Relaxed structures: amorphous SiO2/HfO2 with an oxide layer of 75% W and 25% Gd

Each slab has the added oxide between SiO2 below and HfO2 above. Learned potentials melted, quenched and relaxed it. DFT then relaxed only its middle, for up to 12 steps.

A slab (Gd2Hf24O117Si24W6), relaxed in r2SCAN:
173
Lattice="10.5 0 0 0 10.5 0 0 0 30" pbc="T T F"
O 9.89 1.242 5.038
O 2.17 0.05 5.078
O 4.675 0.869 5.104
O 7.197 1.579 5.281
O 4.207 8.718 5.44
O 5.341 3.475 5.559
Si 0.76 0.581 5.731
Si 3.661 10.243 5.708
Si 5.706 1.906 5.823
O 4.379 6.017 5.817
O 2.787 3.875 5.92
Si 8.631 1.666 6.031
Si 4.265 4.461 6.272
Si 4.683 7.5 6.43
O 0.191 9.733 6.438
O 8.65 3.185 6.62
O 0.354 4.46 6.588
O 1.183 1.843 6.656
O 6.298 7.531 6.692
Si 1.56 3.396 6.867
O 8.454 5.859 6.995
Si 9.352 4.511 7.224
O 8.646 0.603 7.273
O 3.704 10.429 7.333
O 5.608 1.663 7.44
Si 7.62 7.162 7.579
O 8.622 8.437 7.576
Si 9.533 9.768 7.58
O 3.813 7.754 7.786
O 4.452 4.374 7.897
Si 4.726 0.668 8.364
O 2.054 3.38 8.413
O 9.582 4.357 8.82
O 2.517 5.817 8.904
Si 3.199 4.366 8.957
O 10.335 9.931 8.96
O 7.053 6.871 9.083
O 5.797 10.1 9.064
Si 3.21 7.242 9.197
O 4.312 1.584 9.653
O 2.034 8.019 10.003
O 4.509 7.091 10.119
Si 9.86 4.786 10.336
O 10.455 6.295 10.373
Si 6.092 7.071 10.397
O 8.252 10.191 10.393
O 6.393 3.251 10.528
O 3.602 4.033 10.467
Si 6.66 9.978 10.468
Si 9.871 10.099 10.499
Si 5.339 2.064 10.841
O 0.353 3.672 10.94
Si 0.849 7.492 11.026
O 10.457 0.985 11.074
O 6.426 8.507 11.081
O 8.525 4.672 11.204
O 10.408 8.793 11.302
O 6.114 0.728 11.4
O 6.274 5.832 11.4
Si 6.998 4.392 11.584
Si 0.522 2.305 11.799
O 2.133 2.324 11.975
Si 3.241 3.483 11.956
O 4.569 2.534 12.223
O 1.492 6.854 12.372
O 3.081 4.773 12.901
O 6.801 3.882 13.087
O 10.392 2.414 13.274
Si 1.902 5.767 13.499
O 0.729 4.753 13.918
Gd 6.088 1.85 14.035
O 1.606 10.145 14.126
O 8.214 0.822 14.427
O 6.003 10.17 14.412
Si 0.547 3.261 14.528
O 6.67 7.345 14.671
O 4.129 8.357 14.836
O 2.341 6.529 14.853
O 1.871 2.525 15.081
O 4.683 3.306 15.141
O 8.832 5.567 15.138
Gd 6.644 5.039 15.162
W 5.934 8.746 15.461
O 3.639 0.847 15.563
O 7.315 2.888 15.6
O 9.86 3.228 15.65
W 1.806 0.302 15.699
W 8.783 1.686 15.852
O 10.453 0.754 16.031
O 4.669 5.839 16.091
W 3.532 7.155 16.185
W 3.703 2.619 16.54
W 9.314 5.825 16.843
O 1.904 9.314 16.813
O 0.57 5.225 16.948
O 7.092 9.065 16.888
O 9.488 7.534 16.986
O 4.793 8.36 17.091
O 7.368 5.527 17.264
O 2.232 1.555 17.422
O 3.011 4.051 17.428
O 8.065 1.252 17.472
O 5.048 2.124 17.595
O 2.585 6.946 17.752
Hf 1.602 5.138 18.689
O 9.18 4.937 18.774
Hf 6.527 8.639 18.794
Hf 1.493 8.652 18.832
O 0.23 10.424 18.915
O 5.441 10.427 18.875
Hf 6.813 1.483 19.024
O 5.579 6.793 18.998
O 0.777 3.338 19.099
O 0.523 6.883 19.076
Hf 1.605 1.469 19.278
O 6.262 3.512 19.268
Hf 7.114 5.401 19.316
O 7.981 7.359 19.572
O 2.642 10.193 19.561
O 7.759 10.07 19.673
O 3.319 4.994 19.949
O 8.489 1.964 20.117
O 2.732 7.841 20.173
O 3.278 1.985 20.292
Hf 9.683 3.583 20.439
Hf 4.333 0.013 20.5
Hf 9.502 0.042 20.469
Hf 4.612 3.49 20.482
Hf 9.649 6.747 20.507
Hf 4.285 6.812 20.519
O 5.691 1.597 20.933
O 5.39 8.692 20.866
O 10.478 8.69 20.876
O 0.359 1.627 20.99
O 8.338 5.087 20.963
O 0.492 5.158 20.97
O 5.641 5.215 21.044
O 4.456 3.412 22.602
O 9.707 3.406 22.598
O 4.449 6.921 22.605
O 9.7 6.916 22.598
O 4.447 10.419 22.602
O 9.697 10.416 22.596
O 1.734 3.413 22.79
O 6.983 3.414 22.79
O 1.727 6.916 22.797
O 6.975 6.917 22.799
O 1.725 10.417 22.797
O 6.974 10.415 22.798
Hf 0.612 1.665 23.082
Hf 5.862 1.666 23.085
Hf 0.618 5.161 23.081
Hf 5.867 5.163 23.086
Hf 0.612 8.666 23.083
Hf 5.86 8.667 23.091
Hf 3.199 3.414 24.184
Hf 8.451 3.411 24.181
Hf 3.198 6.916 24.187
Hf 8.45 6.914 24.183
Hf 3.195 10.417 24.187
Hf 8.448 10.414 24.183
O 9.745 5.16 24.549
O 2.048 1.669 24.611
O 4.49 1.666 24.559
O 7.3 1.667 24.611
O 9.741 1.661 24.556
O 2.054 5.163 24.61
O 4.494 5.165 24.555
O 7.306 5.162 24.611
O 2.048 8.666 24.61
O 4.489 8.671 24.563
O 7.301 8.665 24.613
O 9.741 8.666 24.553

A slab (Gd2Hf24O117Si24W6), relaxed in r2SCAN:
173
Lattice="10.5 0 0 0 10.5 0 0 0 31" pbc="T T F"
O 2.688 8.373 5.499
O 5.634 8.903 5.539
O 8.114 7.74 5.596
O 8.917 5.226 5.831
O 0.233 7.231 5.821
O 9.83 2.774 6.044
O 7.098 3.295 6.248
O 2.514 5.866 6.169
Si 4.132 8.754 6.201
O 1.936 1.716 6.319
Si 9.237 6.753 6.259
Si 1.753 7.309 6.346
Si 7.04 8.724 6.343
O 4.581 2.198 6.509
Si 8.638 3.799 6.545
O 4.945 4.82 6.49
O 7.721 10.191 6.562
O 3.812 10.216 6.809
O 10.269 0.332 6.915
Si 0.407 1.832 6.871
Si 5.612 3.394 6.913
Si 3.354 1.25 7.02
Si 3.883 5.871 7.064
O 4.424 7.41 7.089
Si 8.854 0.055 7.675
O 9.16 6.843 7.882
O 6.888 8.104 7.865
O 1.863 7.658 7.966
O 8.757 3.938 8.171
O 0.353 2.418 8.409
O 8.46 1.379 8.525
O 5.71 3.415 8.517
O 3.043 1.366 8.589
O 3.432 5.638 8.619
Si 8.254 7.881 8.736
O 9.001 9.326 8.719
Si 9.342 2.672 9.003
Si 2.546 6.866 9.244
Si 5.415 3.278 10.105
Si 3.117 1.481 10.193
O 1.287 6.433 10.156
O 8.055 7.391 10.235
O 3.538 7.691 10.242
O 3.854 2.924 10.409
O 6.383 2.069 10.56
O 9.015 2.804 10.584
O 1.618 1.117 10.778
O 4.078 0.447 11.018
O 5.928 4.502 11.03
O 0.945 8.961 11.047
Si 7.786 1.986 11.315
O 8.104 0.405 11.356
Si 0.959 7.366 11.448
Si 8.469 7.228 11.791
Si 1.192 10.399 11.797
Si 3.735 7.505 11.863
O 10.034 6.831 11.955
O 4.701 6.321 12.278
Si 6 5.396 12.374
O 7.403 6.197 12.39
O 2.232 7.213 12.465
O 4.453 8.812 12.462
Si 3.969 10.344 12.528
O 10.33 0.14 12.609
O 8.392 8.629 12.581
Si 8.782 10.169 12.62
O 7.635 2.535 12.855
O 2.38 10.328 12.898
O 3.244 3.88 13.092
O 4.775 0.602 13.698
O 5.901 4.681 13.847
O 9.477 5.011 13.783
O 8.191 0.264 13.995
Si 7.875 1.812 14.287
O 1.119 2.901 14.584
W 2.776 3.875 14.729
O 9.107 2.604 15.043
W 10.292 4.221 15.047
O 1.373 5.238 15.162
O 6.734 1.763 15.456
O 3.834 5.244 15.526
O 6.493 6.914 15.498
Hf 4.889 0.949 15.615
O 3.659 2.497 15.614
W 5.879 5.326 15.658
O 7.17 4.278 16.27
O 4.191 9.781 16.402
O 8.702 0.067 16.632
O 9.656 4.691 16.739
Gd 8.465 2.494 17.245
O 8.794 7.85 17.45
O 5.216 5.452 17.495
O 0.187 1.946 17.659
O 5.268 1.166 17.87
O 1.691 4.213 17.991
Gd 2.995 6.067 17.963
O 0.812 6.986 18.03
W 8.302 9.528 17.98
Hf 9.49 6.124 18.272
O 6.524 9.281 18.265
Hf 4.396 9.49 18.318
O 7.837 0.978 18.831
O 6.983 3.209 18.79
W 0.975 2.884 18.94
O 4.413 7.649 19.01
O 2.39 9.602 19.016
O 7.643 6.038 19.177
Hf 5.92 4.86 19.274
O 2.654 2.143 19.406
O 9.753 3.834 19.351
O 9.537 9.615 19.382
W 6.144 1.599 19.451
O 3.891 4.931 19.609
Hf 0.927 8.114 19.739
O 4.583 0.209 20.041
O 9.742 6.986 20.121
O 2.333 6.977 20.256
O 0.48 1.374 20.38
O 5.23 2.977 20.357
Hf 2.336 0.384 20.611
O 1.283 3.811 20.891
O 6.738 0.809 21.044
O 5.981 5.84 21.025
Hf 3.331 3.604 21.108
Hf 7.83 6.909 21.097
Hf 4.22 7.003 21.105
O 6.131 8.237 21.239
O 0.908 9.55 21.272
Hf 9.624 10.487 21.335
Hf 9.834 3.598 21.442
Hf 5.453 9.955 21.739
O 3.623 8.956 21.807
O 3.209 1.694 21.919
O 8.935 1.867 21.887
O 8.636 5.163 21.859
O 8.568 8.825 21.866
O 3.412 5.346 22.009
O 4.695 0.032 23.537
O 9.944 0.034 23.536
O 4.69 3.542 23.534
O 9.941 3.534 23.537
O 4.696 7.034 23.534
O 9.945 7.037 23.534
O 2.168 0.036 23.732
O 7.418 0.034 23.728
O 2.165 3.535 23.731
O 7.415 3.536 23.73
O 2.171 7.037 23.726
O 7.42 7.037 23.733
Hf 3.281 1.786 24.021
Hf 8.532 1.786 24.02
Hf 3.284 5.286 24.018
Hf 8.532 5.286 24.02
Hf 3.287 8.787 24.02
Hf 8.537 8.786 24.021
Hf 0.699 0.033 25.12
Hf 5.952 0.034 25.118
Hf 0.695 3.534 25.12
Hf 5.944 3.536 25.118
Hf 0.702 7.035 25.115
Hf 5.949 7.035 25.12
O 1.845 1.784 25.547
O 4.655 1.791 25.489
O 7.095 1.784 25.543
O 9.904 1.786 25.493
O 1.845 5.286 25.541
O 4.652 5.289 25.495
O 7.094 5.284 25.544
O 9.905 5.288 25.491
O 1.851 8.784 25.543
O 4.66 8.785 25.494
O 7.101 8.787 25.546
O 9.911 8.787 25.494

A slab (Gd2Hf24O117Si24W6), relaxed in r2SCAN:
173
Lattice="10.5 0 0 0 10.5 0 0 0 31" pbc="T T F"
O 8.064 9.692 5.483
O 6.904 7.275 5.724
O 8.141 2.042 5.924
O 1.685 6.778 5.994
O 9.667 7.594 5.999
O 1.143 9.414 5.988
O 4.306 6.373 6.121
Si 8.178 8.204 6.188
O 1.596 1.596 6.302
O 2.412 4.269 6.362
Si 8.206 0.493 6.478
Si 0.683 7.931 6.522
Si 2.838 5.842 6.648
O 10.346 3.455 6.677
Si 5.647 7.048 6.777
Si 0.858 0.258 6.87
Si 1.409 3.101 6.935
O 9.749 0.4 6.992
Si 8.802 3.103 7.001
O 8.108 4.556 7.176
O 5.395 8.51 7.506
O 6.993 0.261 7.573
O 7.948 8.412 7.809
O 6.148 6.028 7.925
O 2.857 6.079 8.242
O 0.767 7.976 8.152
Si 6.639 9.309 8.241
O 8.52 2.298 8.397
O 1.36 10.481 8.393
O 1.627 2.932 8.522
Si 7.375 5.182 8.493
Si 0.899 9.18 9.243
O 6.852 3.969 9.427
O 8.356 6.098 9.414
Si 7.671 2.599 9.759
Si 3.169 5.587 9.769
O 6.259 9.435 9.781
O 9.991 9.579 9.919
O 6.629 1.459 10.149
Si 1.606 3.159 10.104
O 4.701 5.865 10.224
O 2.923 4.092 10.265
O 0.306 4.095 10.46
O 1.967 9.087 10.534
O 2.205 6.519 10.715
Si 6.534 0.052 10.943
O 1.648 1.864 11.023
O 8.653 2.756 11.045
Si 8.3 6.511 10.99
O 6.789 6.985 11.347
O 9.224 7.73 11.436
Si 2.651 7.884 11.409
O 4.261 8.058 11.434
Si 9.358 9.349 11.413
Si 5.227 6.735 11.469
Si 9.658 3.899 11.583
O 7.955 10.126 11.595
O 8.797 5.237 11.844
O 5.407 0.131 12.067
Gd 1.672 0.337 12.466
O 10.363 9.832 12.531
O 10.368 3.507 12.99
O 4.974 6.077 12.956
O 2.152 8.041 12.957
O 1.147 5.715 13.803
Gd 5.441 0.376 14.168
O 3.227 0.796 14.156
Si 0.697 4.198 14.18
O 5.512 2.554 14.273
Si 1.867 7.09 14.277
O 5.329 8.486 14.371
O 2.032 3.318 14.53
O 0.646 1.064 14.606
O 7.142 6.464 14.681
W 5.443 6.736 14.666
O 3.233 6.77 15.086
O 0.794 7.93 15.193
O 8.942 9.195 15.297
W 2.074 1.63 15.428
O 10.297 4.144 15.527
Si 5.231 3.342 15.618
O 4.845 4.965 15.633
O 3.899 2.554 16.32
W 9.839 8.189 16.363
O 2.503 10.398 16.397
O 6.418 10.105 16.478
O 6.556 3.157 16.558
O 9.844 6.349 16.753
O 5.376 7.303 16.826
Si 0.146 4.924 16.908
O 1.764 5.128 17.01
Hf 3.52 5.976 17.108
O 1.477 2.085 17.159
O 2.492 7.73 17.289
O 8.049 8.079 17.406
W 6.385 8.753 17.603
O 0.142 9.07 17.769
W 2.719 9.396 17.909
Hf 6.986 2.094 18.076
O 8.863 1.355 18.195
O 10.066 4.213 18.23
O 4.41 4.336 18.172
O 4.442 9.298 18.152
Hf 3.49 2.332 18.349
O 5.196 1.383 18.399
O 2.408 0.595 19.005
Hf 0.095 1.568 19.086
O 3.752 6.337 19.266
O 6.552 9.473 19.302
O 6.795 3.453 19.507
O 1.62 3.118 19.605
O 6.306 6.184 19.648
O 2.151 8.694 19.603
W 4.985 4.922 19.926
O 0.894 6.473 19.885
Hf 0.047 8.393 19.895
O 0.163 10.382 20.14
O 4.252 3.086 20.207
Hf 0.039 4.642 20.158
O 8.83 7.685 20.338
O 9.581 2.665 20.476
Hf 2.71 6.992 21.047
O 8.839 4.999 21.126
Hf 5.658 10.045 21.124
O 4.035 0.655 21.167
Hf 2.338 10.165 21.166
Hf 7.751 3.115 21.258
Hf 7.512 6.615 21.251
Hf 2.628 3.088 21.381
O 3.838 5.215 21.386
O 3.866 8.573 21.353
O 6.681 1.308 21.607
O 1.311 4.626 21.746
O 6.367 4.715 21.693
O 1.156 8.35 21.733
O 1.511 1.447 21.77
O 6.476 8.286 21.793
O 2.504 3.085 23.374
O 7.759 3.081 23.382
O 2.508 6.58 23.374
O 7.759 6.575 23.379
O 2.504 10.078 23.373
O 7.753 10.084 23.381
O 5.229 3.081 23.567
O 10.48 3.085 23.578
O 5.232 6.581 23.576
O 10.48 6.584 23.571
O 5.228 10.083 23.576
O 10.474 10.081 23.566
Hf 1.089 1.331 23.854
Hf 6.344 1.333 23.865
Hf 1.095 4.835 23.859
Hf 6.346 4.83 23.862
Hf 1.093 8.334 23.856
Hf 6.342 8.332 23.862
Hf 3.756 3.08 24.958
Hf 9.008 3.082 24.969
Hf 3.756 6.58 24.962
Hf 9.009 6.581 24.964
Hf 3.753 10.081 24.96
Hf 9.007 10.08 24.962
O 2.457 1.331 25.326
O 7.71 1.335 25.341
O 2.458 4.836 25.337
O 7.71 4.831 25.34
O 2.461 8.333 25.331
O 7.713 8.331 25.332
O 4.898 1.335 25.386
O 10.152 1.327 25.382
O 4.9 4.827 25.381
O 10.154 4.836 25.387
O 4.902 8.33 25.386
O 10.155 8.334 25.384

A slab (Gd2Hf24O117Si24W6), relaxed in r2SCAN:
173
Lattice="10.5 0 0 0 10.5 0 0 0 31" pbc="T T F"
O 3.106 8.949 5.467
O 0.48 10.253 5.496
O 5.95 8.423 5.618
O 4.925 0.256 5.948
Si 4.584 9.181 6.145
O 8.492 9.428 6.055
O 8.967 1.576 6.197
Si 1.683 9.349 6.19
O 7.892 6.78 6.293
Si 9.61 0.079 6.375
Si 7.364 8.308 6.463
O 0.907 7.991 6.584
O 6.48 2.259 6.711
O 8.209 4.13 6.887
O 10.202 5.732 7.006
Si 8.014 2.541 7.119
Si 5.309 1.259 7.152
Si 8.597 5.654 7.237
O 3.987 2.076 7.52
O 2.145 10.183 7.502
Si 0.682 6.831 7.662
O 4.511 8.769 7.739
O 10.131 0.107 7.932
O 2.105 6.207 8.034
O 7.072 8.589 8.046
O 5.833 0.377 8.415
Si 1.116 0.447 8.495
O 1.533 2.036 8.48
O 8.243 2.182 8.691
Si 3.064 2.583 8.718
Si 5.747 9.278 8.684
O 3.358 4.165 8.786
O 8.265 6.064 8.787
O 0.012 7.313 9.067
Si 2.675 5.5 9.353
Si 9.178 6.813 9.946
O 1.458 10.367 9.925
O 3.706 1.943 10.097
Si 7.925 2.1 10.248
O 1.414 4.841 10.191
O 5.316 9.007 10.187
O 6.346 2.45 10.399
O 3.459 6.428 10.399
O 8.64 0.708 10.795
O 8.216 7.823 10.839
Si 4.955 2.05 11.133
O 8.654 3.26 11.112
O 9.795 5.912 11.16
O 1.608 8.11 11.271
Si 1.783 9.714 11.343
Si 0.644 5.124 11.578
Si 2.722 7.028 11.737
Si 4.99 9.61 11.665
O 5.421 0.657 11.832
O 3.347 9.85 11.802
Si 9.47 0.281 12.164
O 0.549 10.348 12.202
O 4.491 3.101 12.284
Si 7.715 8.298 12.348
O 0.231 3.858 12.48
O 1.762 5.905 12.501
O 6.15 8.767 12.491
Si 9.278 3.168 12.599
O 3.771 7.454 12.831
O 8.643 9.552 12.789
O 9.435 1.627 13.069
O 7.99 7.144 13.496
O 8.316 3.891 13.684
Si 4.41 2.952 13.911
O 3.574 1.661 14.414
O 5.958 2.804 14.397
O 5.626 6.211 14.429
O 3.627 4.174 14.676
Gd 3.415 6.42 14.672
Si 7.404 3.264 14.909
W 7.271 6.338 15.06
O 0.844 8.17 15.214
O 0.823 4.007 15.272
O 3.397 8.761 15.547
O 8.154 2.045 15.613
O 7.218 4.593 15.843
O 9.03 9.759 15.797
O 5.835 10.288 15.761
O 9.337 5.979 15.948
O 1.063 0.495 16.043
Gd 2.421 2.409 16.003
O 7.059 7.529 16.266
W 0.244 9.427 16.255
Hf 7.532 0.374 16.536
W 0.186 5 16.576
W 4.295 9.8 16.636
O 4.235 6.419 16.908
O 1.61 6.061 17.065
O 3.48 0.787 17.167
O 6.984 1.878 17.902
O 0.036 3.788 17.887
O 3.203 3.969 17.902
O 0.243 8.905 18.021
O 7.338 9.702 18.076
W 3.263 5.82 18.221
O 4.408 8.871 18.154
O 7.03 4.563 18.859
W 7.103 2.926 19.337
O 2.678 7.247 19.348
O 4.551 5.392 19.567
O 9.476 5.276 19.742
O 1.854 2.334 19.78
O 8.929 2.621 19.78
O 5.256 2.655 19.839
O 1.889 4.932 19.866
Hf 7.175 9.286 19.942
O 9.038 10.458 19.891
O 1.962 9.886 20.04
O 5.348 10.382 19.967
Hf 3.458 3.519 20.12
Hf 0.171 3.711 20.076
Hf 0.008 9.072 20.066
Hf 3.841 8.924 20.203
O 5.788 7.837 20.379
O 8.655 7.963 20.357
O 0.434 7.474 21.226
O 7.122 2.254 21.302
Hf 9.078 6.254 21.305
Hf 1.872 0.982 21.363
Hf 8.941 1.195 21.434
Hf 5.331 6.185 21.353
Hf 2 6.29 21.387
Hf 5.342 1.162 21.451
O 0.164 2.245 21.591
O 3.568 2.174 21.637
O 3.645 7.458 21.649
O 3.686 4.85 21.832
O 7.181 5.428 21.758
O 0.142 10.218 21.848
O 7.206 10.267 21.839
O 0.254 4.949 21.883
O 3.706 10.195 21.877
O 1.933 0.889 23.494
O 5.434 0.889 23.497
O 8.934 0.89 23.497
O 1.935 6.141 23.503
O 5.434 6.137 23.5
O 8.938 6.141 23.5
O 1.938 3.613 23.692
O 5.436 3.61 23.694
O 8.937 3.614 23.697
O 1.937 8.862 23.695
O 5.438 8.86 23.691
O 8.936 8.862 23.694
Hf 0.187 4.729 23.984
Hf 3.687 4.727 23.982
Hf 7.187 4.726 23.982
Hf 0.186 9.976 23.978
Hf 3.688 9.975 23.977
Hf 7.188 9.976 23.98
Hf 1.937 2.138 25.079
Hf 5.436 2.138 25.083
Hf 8.937 2.138 25.083
Hf 1.936 7.391 25.087
Hf 5.436 7.389 25.084
Hf 8.936 7.39 25.084
O 0.186 0.843 25.45
O 3.686 0.843 25.448
O 7.187 0.842 25.454
O 0.189 3.284 25.507
O 3.686 3.284 25.507
O 7.185 3.284 25.509
O 0.185 6.095 25.458
O 3.688 6.093 25.456
O 7.187 6.094 25.453
O 0.186 8.537 25.507
O 3.688 8.536 25.508
O 7.185 8.535 25.508

A slab (Gd2Hf24O117Si24W6), relaxed in r2SCAN:
173
Lattice="10.5 0 0 0 10.5 0 0 0 30" pbc="T T F"
O 5.563 3.87 5.02
O 8.309 4.967 5.034
O 2.836 3.386 5.254
O 0.028 6.51 5.293
O 0.514 9.245 5.409
O 0.252 3.848 5.517
O 1.137 1.319 5.712
Si 7.028 4.199 5.722
Si 9.777 5.136 5.756
O 6.629 0.207 5.914
O 9.182 0.542 5.933
O 7.637 2.713 5.93
Si 4.324 3.213 5.896
O 4.456 1.588 6.025
Si 1.472 2.885 5.99
Si 0.607 7.782 6.124
O 4.326 9.26 6.073
Si 0.201 0.11 6.245
Si 7.81 1.194 6.43
O 2.194 7.564 6.442
Si 5.103 0.162 6.466
O 6.644 5.121 7.017
Si 3.623 8.075 7.013
O 4.559 6.758 7.226
O 4.365 4.037 7.319
O 9.522 5.233 7.343
O 10.154 7.907 7.447
O 1.792 2.909 7.582
Si 5.218 5.362 7.785
O 0.399 10.289 7.866
O 7.838 1.337 8.032
O 5.194 0.178 8.074
O 3.38 8.829 8.438
Si 10.381 8.952 8.679
Si 9.39 4.757 8.853
O 8.06 3.843 9.075
Si 1.399 2.896 9.159
Si 4.47 9.77 9.199
O 0.043 3.727 9.269
Si 7.896 2.249 9.372
O 5.443 5.506 9.365
O 1.623 6.057 9.379
O 8.963 9.063 9.488
O 9.523 6.053 9.797
O 0.844 8.307 9.791
O 1.073 1.47 9.887
O 5.634 8.866 9.881
O 2.463 3.672 10.148
O 6.484 2.124 10.173
O 3.767 0.165 10.359
O 9.038 1.786 10.423
Si 0.386 6.8 10.376
Si 2.288 5.231 10.587
Si 10.421 1.196 11.019
Si 5.234 5.656 10.959
Si 9.107 8.936 11.124
O 3.653 5.744 11.252
Si 6.066 8.592 11.421
O 10.059 10.192 11.477
Si 6.056 2.699 11.614
O 5.784 4.291 11.644
O 1.109 5.84 11.634
O 5.908 6.976 11.613
O 9.904 7.596 11.675
O 7.611 8.978 11.737
Si 4.127 0.356 11.936
O 4.854 1.796 12.177
O 5.13 9.615 12.296
O 0.535 1.766 12.421
O 7.349 2.556 12.641
O 2.813 0.383 12.878
Si 1.419 0.944 13.531
O 8.614 5.164 13.56
Gd 0.027 6.278 13.642
O 0.947 4.258 13.82
W 7.925 3.598 14.061
O 0.619 10.145 14.087
O 4.691 8.043 14.392
O 1.667 1.956 14.781
O 9.159 2.658 15.034
O 6.545 3.905 15.015
O 9.98 7.977 14.975
O 2.202 7.592 15.231
W 1.218 3.681 15.503
W 3.727 8.698 15.65
W 0.478 9.223 15.785
O 4.757 10.38 15.807
O 2.78 4.325 16.024
O 2.264 9.932 15.997
O 0.356 5.288 16.053
O 9.87 10.421 16.512
O 7.143 0.79 16.823
Hf 9.045 1.81 16.936
O 0.426 2.823 17.146
Gd 2.077 6.26 17.061
W 5.371 0.922 17.218
O 4.1 7.848 17.243
O 4.518 2.495 17.263
O 0.694 8.198 17.424
O 7.877 3.215 17.515
O 4.482 10.38 18.417
O 9.441 1.662 18.971
O 2.437 4.443 19.042
O 6.05 1.689 19.071
O 6.698 6.794 19.088
O 2.378 7.105 19.128
O 2.46 1.906 19.189
Hf 0.721 3.008 19.318
O 5.896 4.211 19.323
O 9.327 7.019 19.298
Hf 4.023 8.493 19.311
O 9.214 9.411 19.309
O 2.285 9.564 19.341
Hf 4.191 3.013 19.398
Hf 7.682 3.119 19.443
O 9.531 4.21 19.364
Hf 0.617 8.315 19.498
O 6.216 9.153 19.454
W 7.783 8.089 19.845
O 4.345 6.883 20.587
Hf 5.946 0.381 20.675
Hf 2.437 0.538 20.699
Hf 9.416 0.461 20.693
Hf 2.495 5.704 20.669
Hf 5.959 5.655 20.696
O 0.63 1.62 20.838
Hf 9.578 5.596 20.768
O 4.272 1.629 20.887
O 7.696 1.577 20.905
O 0.733 6.842 20.922
O 0.816 4.331 21.13
O 4.145 4.369 21.127
O 7.724 4.451 21.145
O 4.192 9.61 21.11
O 0.592 9.608 21.155
O 7.736 9.564 21.234
O 7.738 7.014 21.329
O 2.453 0.26 22.813
O 5.958 0.258 22.812
O 9.456 0.262 22.813
O 2.462 5.511 22.826
O 5.961 5.51 22.826
O 9.464 5.515 22.832
O 2.457 2.984 23.017
O 5.96 2.983 23.014
O 9.46 2.987 23.021
O 2.462 8.231 23.01
O 5.96 8.229 23.01
O 9.461 8.233 23.018
Hf 0.71 4.101 23.314
Hf 4.21 4.099 23.306
Hf 7.709 4.101 23.311
Hf 0.712 9.349 23.294
Hf 4.211 9.347 23.292
Hf 7.709 9.346 23.296
Hf 2.456 1.509 24.401
Hf 5.958 1.509 24.399
Hf 9.457 1.509 24.402
Hf 2.463 6.764 24.408
Hf 5.96 6.762 24.409
Hf 9.463 6.766 24.414
O 0.705 0.214 24.769
O 4.208 0.216 24.764
O 7.706 0.214 24.769
O 0.707 2.655 24.835
O 4.207 2.656 24.83
O 7.706 2.656 24.834
O 0.718 5.468 24.789
O 4.213 5.467 24.781
O 7.711 5.467 24.786
O 0.715 7.912 24.828
O 4.211 7.912 24.829
O 7.709 7.91 24.83
